Relaxed structures: P63/mmc WS2(0001) on R-3m Bi2GeTe4(0001)

7 cells of WS2(0001) on 4 of Bi2GeTe4(0001), with [1-540] along [1-210]; the film is strained by +3.4% and +3.4% in the plane and −1.1% along its normal. The learned potential PET-MAD placed the film on the substrate, for up to three pairs of terminations. DFT then relaxed up to 6 Å on each side of the interface, with the rest of the substrate held and the rest of the film rigid, and the same atoms of each slab alone.

The strained slab of P63/mmc WS2(0001) alone (56 S and 28 W atoms), relaxed in r2SCAN+rVV10:
84
Lattice="8.6652 0 0 -4.3326 7.5043 0 0 0 34.56" pbc="T T F"
S 1.652 0.583 6.539
S 4.746 1.655 6.539
S -0.824 2.727 6.539
S 2.271 3.799 6.539
S 5.365 4.871 6.539
S -0.205 5.943 6.538
S 2.89 7.015 6.539
W 3.508 0.226 8.066
W 6.603 1.298 8.066
W 1.032 2.37 8.066
W 4.127 3.442 8.066
W -1.444 4.514 8.066
W 1.651 5.586 8.066
W 4.746 6.658 8.066
S 1.652 0.583 9.595
S 4.747 1.655 9.595
S -0.824 2.727 9.595
S 2.271 3.799 9.595
S 5.366 4.871 9.595
S -0.205 5.943 9.595
S 2.89 7.015 9.595
S 3.51 0.214 12.674
S 6.605 1.286 12.674
S 1.034 2.358 12.674
S 4.129 3.43 12.674
S -1.441 4.502 12.674
S 1.653 5.574 12.674
S 4.748 6.646 12.674
W 1.653 0.572 14.207
W 4.748 1.644 14.207
W -0.822 2.716 14.207
W 2.272 3.788 14.207
W 5.367 4.86 14.207
W -0.203 5.932 14.207
W 2.891 7.004 14.207
S 3.51 0.214 15.739
S 6.604 1.286 15.739
S 1.034 2.358 15.739
S 4.129 3.43 15.739
S -1.442 4.502 15.739
S 1.653 5.574 15.739
S 4.748 6.646 15.739
S 1.648 0.572 18.811
S 4.743 1.644 18.811
S -0.828 2.716 18.811
S 2.267 3.788 18.811
S 5.362 4.86 18.811
S -0.209 5.932 18.811
S 2.886 7.004 18.811
W 3.506 0.214 20.345
W 6.6 1.286 20.345
W 1.03 2.358 20.345
W 4.125 3.43 20.345
W -1.446 4.502 20.345
W 1.649 5.574 20.345
W 4.743 6.646 20.345
S 1.648 0.57 21.88
S 4.743 1.643 21.88
S -0.828 2.715 21.88
S 2.267 3.787 21.88
S 5.361 4.859 21.88
S -0.209 5.931 21.88
S 2.886 7.003 21.88
S 3.512 0.215 24.942
S 6.606 1.287 24.942
S 1.036 2.359 24.942
S 4.131 3.431 24.942
S -1.44 4.503 24.942
S 1.655 5.575 24.942
S 4.75 6.647 24.942
W 1.654 0.571 26.475
W 4.749 1.643 26.475
W -0.822 2.715 26.475
W 2.273 3.787 26.475
W 5.368 4.859 26.475
W -0.203 5.931 26.475
W 2.892 7.003 26.475
S 3.512 0.213 28.009
S 6.607 1.285 28.009
S 1.036 2.357 28.009
S 4.131 3.429 28.009
S -1.439 4.501 28.009
S 1.655 5.573 28.009
S 4.75 6.645 28.009
